Relaxed structures from a DFT study of gaseous Zr(allyl)Cl3; name: (allyl)trichlorozirconium

They can include metastable forms and fragments. An ion may have rearranged or come apart. Learned potentials proposed many of the starting structures.

The neutral form of Zr(allyl)Cl3 (3 C, 3 Cl, 5 H and 1 Zr atoms, singlet), relaxed in ωB97X-D3(BJ):
12
pbc="F F F"
Zr 0.39 -0.101 -1.197
C 0.71 -0.623 1.057
C -0.636 -0.217 1.04
C -1.026 0.99 0.493
H 1.48 0.144 1.185
H 0.986 -1.614 1.388
H -1.396 -0.99 1.152
H -2.069 1.209 0.311
H -0.346 1.841 0.519
Cl 1.431 1.898 -1.821
Cl 1.954 -1.796 -1.675
Cl -1.478 -0.741 -2.454

The cation of Zr(allyl)Cl3 (3 C, 3 Cl, 5 H and 1 Zr atoms, charge +1, doublet), relaxed in ωB97X-D3(BJ):
12
pbc="F F F"
Zr 0.386 -0.176 -1.391
C 0.801 -0.45 1.231
C -0.562 -0.289 0.981
C -1.125 0.914 0.554
H 1.478 0.404 1.22
H 1.202 -1.404 1.547
H -1.209 -1.161 1.063
H -2.185 0.989 0.346
H -0.535 1.829 0.517
Cl 1.662 1.678 -1.746
Cl 1.58 -2.104 -1.64
Cl -1.494 -0.229 -2.683

The anion of Zr(allyl)Cl3 (3 C, 3 Cl, 5 H and 1 Zr atoms, charge -1, doublet), relaxed in ωB97X-D3(BJ):
12
pbc="F F F"
Zr 0.323 -0.129 -1.147
C 0.546 -0.817 1.086
C -0.71 -0.175 0.948
C -0.722 1.174 0.523
H 1.391 -0.245 1.471
H 0.59 -1.883 1.284
H -1.623 -0.764 0.921
H -1.662 1.656 0.278
H 0.065 1.846 0.864
Cl 0.718 1.959 -2.386
Cl 2.495 -1.194 -1.598
Cl -1.41 -1.427 -2.245

The neutral form of Zr(allyl)Cl2 (3 C, 2 Cl, 5 H and 1 Zr atoms, doublet), relaxed in ωB97X-D3(BJ):
11
pbc="F F F"
Zr -0.083 1.067 -0.817
C -0.773 -1.099 -0.34
C -0.25 -0.583 0.864
C 1.021 0.022 0.94
H -1.794 -1.454 -0.376
H -0.088 -1.586 -1.039
H -0.966 -0.33 1.646
H 1.336 0.501 1.857
H 1.831 -0.387 0.33
Cl 1.311 0.999 -2.721
Cl -1.545 2.849 -0.343

The cation of Zr(allyl)Cl2 (3 C, 2 Cl, 5 H and 1 Zr atoms, charge +1, singlet), relaxed in ωB97X-D3(BJ):
11
pbc="F F F"
Zr -0.195 1.137 -0.73
C -0.721 -1.092 -0.376
C -0.147 -0.729 0.848
C 1.043 0.009 0.869
H -1.718 -1.517 -0.415
H -0.053 -1.389 -1.196
H -0.781 -0.714 1.733
H 1.412 0.435 1.794
H 1.812 -0.225 0.12
Cl 1.027 1.377 -2.649
Cl -1.678 2.707 0.002

The anion of Zr(allyl)Cl2 (3 C, 2 Cl, 5 H and 1 Zr atoms, charge -1, singlet), relaxed in ωB97X-D3(BJ):
11
pbc="F F F"
Zr 1.096 -0.133 -0.641
C -0.052 1.172 0.772
C -0.541 -0.218 0.77
C -1.025 -0.834 -0.477
H 0.357 1.516 1.721
H -0.658 1.946 0.291
H -0.412 -0.833 1.657
H -1.294 -1.886 -0.399
H -1.739 -0.282 -1.096
Cl 2.944 -1.534 0.172
Cl 1.324 1.086 -2.771
